Relaxed structures: I4/mmm TiAl3(112) on C2/m Ca3V2O8(201)

4 cells of TiAl3(112) on 2 of Ca3V2O8(201), with [1-10] along [010]; the film is strained by +1.6% and −0.1% in the plane and +0.0% along its normal. The learned potential PET-MAD placed the film on the substrate, for up to three pairs of terminations. DFT then relaxed up to 6 Å on each side of the interface, with the rest of the substrate held and the rest of the film rigid, and the same atoms of each slab alone.

The interface (72 Al, 42 Ca, 112 O, 24 Ti and 28 V atoms), relaxed in r2SCAN+rVV10:
278
Lattice="5.4834 0 0 0 20.1873 0 0 0 48" pbc="T T F"
O 1.94 3.284 7.307
O 4.681 13.378 7.307
O 1.135 0.062 7.734
O 3.877 10.155 7.734
O 3.907 0.776 7.837
O 1.166 10.87 7.837
O 2.219 5.934 8.071
O 4.961 16.027 8.071
Ca 0.17 2.144 8.462
V 2.56 4.272 8.47
Ca 2.628 8.29 8.511
V 5.382 10.031 8.511
Ca 2.912 12.238 8.462
V 5.302 14.366 8.47
Ca 5.37 18.384 8.511
V 2.641 20.125 8.511
O 0.281 8.316 8.552
O 3.022 18.41 8.552
O 4.274 4.083 8.8
Ca 0.003 6.088 8.825
O 1.532 14.177 8.8
Ca 2.744 16.182 8.825
O 1.583 3.78 9.836
O 4.325 13.873 9.836
O 2.356 0.518 10.111
O 5.098 10.612 10.111
O 3.868 6.99 10.283
O 1.127 17.084 10.283
O 2.311 9.325 10.441
O 5.052 19.419 10.441
O 1.095 6.499 10.792
O 3.837 16.592 10.792
O 5.17 2.043 10.88
O 2.429 12.137 10.88
V 2.694 6.455 11.434
V 5.436 16.549 11.434
Ca 2.721 2.33 11.499
Ca 5.451 8.606 11.49
Ca 5.463 12.423 11.499
Ca 2.71 18.7 11.49
V 5.31 0.447 11.568
Ca 5.465 4.305 11.588
V 2.568 10.541 11.568
Ca 2.723 14.399 11.588
O 3.056 4.853 11.934
O 0.314 14.946 11.934
O 1.201 0.186 12.561
O 3.945 0.304 12.569
O 3.942 10.279 12.561
O 1.203 10.398 12.569
O 2.742 7.476 12.771
O 0 17.569 12.771
O 0 5.777 13.227
O 2.742 15.87 13.227
O 1.403 2.967 13.479
O 4.081 2.967 13.479
O 1.339 13.061 13.479
O 4.144 13.061 13.479
O 0 8.457 13.978
O 2.742 18.551 13.978
Ca 2.742 0.707 14.427
V 0 2.7 14.427
Ca 0 10.801 14.427
V 2.742 12.793 14.427
Ca 2.742 4.768 14.484
V 0 6.837 14.541
Ca 2.742 8.829 14.541
Ca 0 14.862 14.484
V 2.742 16.931 14.541
Ca 0 18.923 14.541
O 0 1.079 14.99
O 2.742 11.173 14.99
O 1.403 6.57 15.489
O 4.081 6.57 15.489
O 1.339 16.663 15.489
O 4.144 16.663 15.489
O 0 3.76 15.741
O 2.742 13.854 15.741
O 2.742 2.061 16.197
O 0 12.155 16.197
O 1.403 9.345 16.448
O 4.081 9.345 16.448
O 1.339 19.439 16.448
O 4.144 19.439 16.448
O 2.742 4.742 16.947
O 0 14.835 16.947
Ca 2.742 7.085 17.396
V 0 9.078 17.396
Ca 0 17.179 17.396
V 2.742 19.172 17.396
Ca 0 1.053 17.453
V 2.742 3.122 17.511
Ca 0 5.114 17.51
Ca 2.742 11.146 17.453
V 0 13.215 17.511
Ca 2.742 15.208 17.51
O 0 7.457 17.96
O 2.742 17.551 17.96
O 1.339 2.854 18.459
O 4.144 2.854 18.459
O 1.403 12.948 18.459
O 4.081 12.948 18.459
O 2.742 0.044 18.71
O 0 10.138 18.71
O 2.742 8.439 19.166
O 0 18.533 19.166
O 1.339 5.63 19.417
O 4.144 5.63 19.417
O 1.403 15.723 19.417
O 4.081 15.723 19.417
O 0 1.026 19.916
O 2.742 11.12 19.916
Ca 0 3.37 20.366
V 2.742 5.362 20.365
Ca 0 7.431 20.422
Ca 2.742 13.463 20.366
V 0 15.456 20.365
Ca 2.742 17.525 20.422
Ca 2.742 1.399 20.479
V 2.742 9.5 20.48
Ca 0 11.492 20.479
V 0 19.593 20.48
O 2.742 3.742 20.929
O 0 13.836 20.929
O 1.339 9.232 21.428
O 4.144 9.232 21.428
O 1.403 19.326 21.428
O 4.081 19.326 21.428
O 2.742 6.423 21.679
O 0 16.516 21.679
O 0 4.724 22.135
O 2.742 14.818 22.135
O 1.207 2.035 22.208
O 1.541 12.124 22.201
O 3.918 1.748 22.499
O 4.316 11.845 22.51
O 0.187 7.349 22.967
O 2.552 17.443 22.97
V 5.441 1.581 23.272
V 2.786 11.67 23.27
Ca 2.617 7.766 23.435
Ca 5.421 9.704 23.369
Ca 0.241 13.691 23.45
Ca 0.117 17.866 23.435
Ca 2.798 19.806 23.372
Ca 2.521 3.589 23.46
V 5.345 5.739 23.474
V 2.883 15.834 23.475
O 2.526 10.05 23.82
O 0.227 20.151 23.825
O 3.76 5.675 24.139
O 4.471 15.775 24.135
O 0.014 2.593 24.599
O 1.004 5.209 24.648
O 2.704 12.674 24.602
O 1.746 15.298 24.651
O 2.587 1.202 24.96
O 0.156 11.259 24.974
O 4.156 8.547 25.369
O 4.038 18.668 25.351
O 1.404 7.89 25.602
O 1.315 17.978 25.606
O 3.013 3.719 25.93
O 5.204 13.794 25.909
Ca 0.279 0.049 26.179
Ca 2.662 6.048 26.17
Ca 2.441 10.14 26.174
Ca 0.081 16.121 26.172
V 2.772 2.067 26.405
Ca 5.329 3.901 26.412
V 5.443 12.147 26.403
Ca 2.893 13.979 26.412
V 5.384 8.087 26.485
V 2.825 18.186 26.475
O 4.75 6.45 27.032
O 3.478 16.558 27.021
O 4.278 1.667 27.224
O 1.192 2.036 27.178
O 3.933 11.759 27.221
O 1.537 12.124 27.184
O 0.402 9.665 27.264
O 2.321 19.763 27.256
Al 1.414 2.057 29.034
Ti 4.333 6.735 28.988
Al 0.121 9.35 29.025
Al 1.313 12.15 29.038
Ti 3.879 16.831 28.979
Al 2.604 19.445 29.018
Ti 4.151 1.776 29.17
Ti 4.058 11.869 29.168
Al 2.825 4.388 29.254
Al 1.59 6.886 29.26
Al 2.971 9.252 29.342
Al 5.383 14.482 29.253
Al 1.139 16.978 29.258
Al 5.238 19.345 29.341
Al 0.057 4.32 29.457
Al 2.667 14.418 29.454
Ti 1.325 0.339 31.312
Ti 1.401 10.433 31.314
Al 0.019 7.912 31.428
Al 2.705 18.006 31.426
Al 4.067 0.358 31.522
Al 2.746 2.879 31.493
Al 4.13 5.412 31.523
Al 2.764 7.881 31.542
Al 4.142 10.453 31.522
Al 2.716 12.927 31.55
Al 5.461 12.973 31.492
Al 4.078 15.506 31.521
Al 5.444 17.974 31.541
Al 0.008 2.832 31.551
Ti 1.383 5.385 31.551
Ti 1.342 15.478 31.551
Al 2.735 1.391 33.773
Al 5.477 1.392 33.774
Al 1.359 3.916 33.77
Ti 4.104 3.914 33.772
Al 2.735 6.438 33.773
Al 5.477 6.439 33.774
Al 1.359 8.963 33.77
Ti 4.104 8.961 33.772
Al 2.735 11.484 33.773
Al 5.477 11.486 33.774
Al 1.359 14.01 33.77
Ti 4.104 14.008 33.772
Al 2.735 16.531 33.773
Al 5.477 16.533 33.774
Al 1.359 19.057 33.77
Ti 4.104 19.055 33.772
Ti 1.362 2.476 36.053
Al 4.101 2.478 36.052
Al 2.736 5.001 36.055
Al 5.477 4.999 36.054
Ti 1.362 7.523 36.053
Al 4.101 7.525 36.052
Al 2.736 10.048 36.055
Al 5.477 10.046 36.054
Ti 1.362 12.57 36.053
Al 4.101 12.572 36.052
Al 2.736 15.095 36.055
Al 5.477 15.093 36.054
Ti 1.362 17.616 36.053
Al 4.101 17.619 36.052
Al 2.736 20.142 36.055
Al 5.477 20.14 36.054
Al 1.365 1.036 38.293
Al 2.735 3.547 38.334
Al 5.478 3.547 38.332
Al 1.365 6.083 38.293
Al 2.735 8.594 38.334
Al 5.478 8.594 38.332
Al 1.365 11.13 38.293
Al 2.735 13.641 38.334
Al 5.478 13.641 38.332
Al 1.365 16.177 38.293
Al 2.735 18.687 38.334
Al 5.478 18.688 38.332
Ti 4.108 1.016 38.359
Ti 4.108 6.063 38.359
Ti 4.108 11.109 38.359
Ti 4.108 16.156 38.359
Al 2.697 2.049 40.598
Al 0.035 2.051 40.595
Al 4.11 4.447 40.65
Ti 1.365 4.64 40.553
Al 0.035 7.098 40.595
Al 2.697 7.096 40.598
Al 4.11 9.494 40.65
Ti 1.365 9.687 40.553
Al 0.035 12.144 40.595
Al 2.697 12.143 40.598
Al 4.11 14.541 40.65
Ti 1.365 14.734 40.553
Al 0.035 17.191 40.595
Al 2.697 17.189 40.598
Al 4.11 19.588 40.65
Ti 1.365 19.781 40.553

The strained slab of I4/mmm TiAl3(112) alone (72 Al and 24 Ti atoms), relaxed in r2SCAN+rVV10:
96
Lattice="5.4834 0 0 0 20.1873 0 0 0 25.6" pbc="T T F"
Al 1.363 1.935 7.018
Al 1.363 6.982 7.018
Al 1.363 12.029 7.019
Al 1.363 17.076 7.019
Al 2.779 4.322 7.114
Al 5.429 4.322 7.114
Al 2.779 9.37 7.114
Al 5.429 9.369 7.114
Al 2.78 14.416 7.114
Al 5.429 14.415 7.114
Al 2.78 19.463 7.114
Al 5.429 19.463 7.114
Ti 4.104 1.757 7.175
Ti 4.104 6.803 7.175
Ti 4.104 11.85 7.175
Ti 4.104 16.897 7.175
Ti 1.362 0.337 9.335
Ti 1.362 5.384 9.335
Ti 1.362 10.431 9.335
Ti 1.362 15.478 9.335
Al 4.104 0.315 9.412
Al 2.741 2.851 9.374
Al 5.466 2.851 9.374
Al 4.104 5.361 9.412
Al 2.741 7.898 9.374
Al 5.466 7.898 9.374
Al 4.104 10.408 9.412
Al 2.741 12.945 9.374
Al 5.466 12.944 9.374
Al 4.104 15.455 9.412
Al 2.741 17.992 9.374
Al 5.466 17.991 9.374
Al 2.735 1.396 11.661
Al 5.477 1.398 11.662
Al 1.359 3.922 11.659
Ti 4.103 3.92 11.66
Al 2.735 6.443 11.661
Al 5.477 6.445 11.662
Al 1.359 8.969 11.659
Ti 4.103 8.966 11.66
Al 2.735 11.49 11.661
Al 5.477 11.492 11.662
Al 1.359 14.015 11.659
Ti 4.103 14.013 11.66
Al 2.735 16.537 11.661
Al 5.477 16.538 11.662
Al 1.359 19.062 11.659
Ti 4.103 19.06 11.66
Ti 1.362 2.482 13.941
Al 4.1 2.484 13.94
Al 2.735 5.007 13.944
Al 5.476 5.005 13.942
Ti 1.362 7.528 13.941
Al 4.1 7.53 13.94
Al 2.735 10.053 13.944
Al 5.476 10.052 13.942
Ti 1.362 12.575 13.941
Al 4.1 12.577 13.94
Al 2.735 15.1 13.944
Al 5.476 15.099 13.942
Ti 1.362 17.622 13.941
Al 4.1 17.624 13.94
Al 2.735 20.147 13.944
Al 5.476 20.145 13.942
Al 1.365 1.042 16.181
Ti 4.107 1.021 16.247
Al 2.735 3.552 16.222
Al 5.478 3.553 16.22
Al 1.365 6.089 16.181
Ti 4.107 6.068 16.247
Al 2.735 8.599 16.222
Al 5.478 8.6 16.22
Al 1.365 11.136 16.181
Ti 4.107 11.115 16.247
Al 2.735 13.646 16.222
Al 5.478 13.647 16.22
Al 1.365 16.182 16.181
Ti 4.107 16.162 16.247
Al 2.735 18.693 16.222
Al 5.478 18.694 16.22
Ti 1.365 4.646 18.441
Ti 1.365 9.693 18.441
Ti 1.365 14.739 18.441
Ti 1.365 19.786 18.441
Al 0.035 2.056 18.483
Al 2.696 2.054 18.486
Al 4.11 4.453 18.538
Al 0.035 7.103 18.483
Al 2.696 7.101 18.486
Al 4.11 9.499 18.538
Al 0.035 12.15 18.483
Al 2.696 12.148 18.486
Al 4.11 14.546 18.538
Al 0.035 17.197 18.483
Al 2.696 17.195 18.486
Al 4.11 19.593 18.538
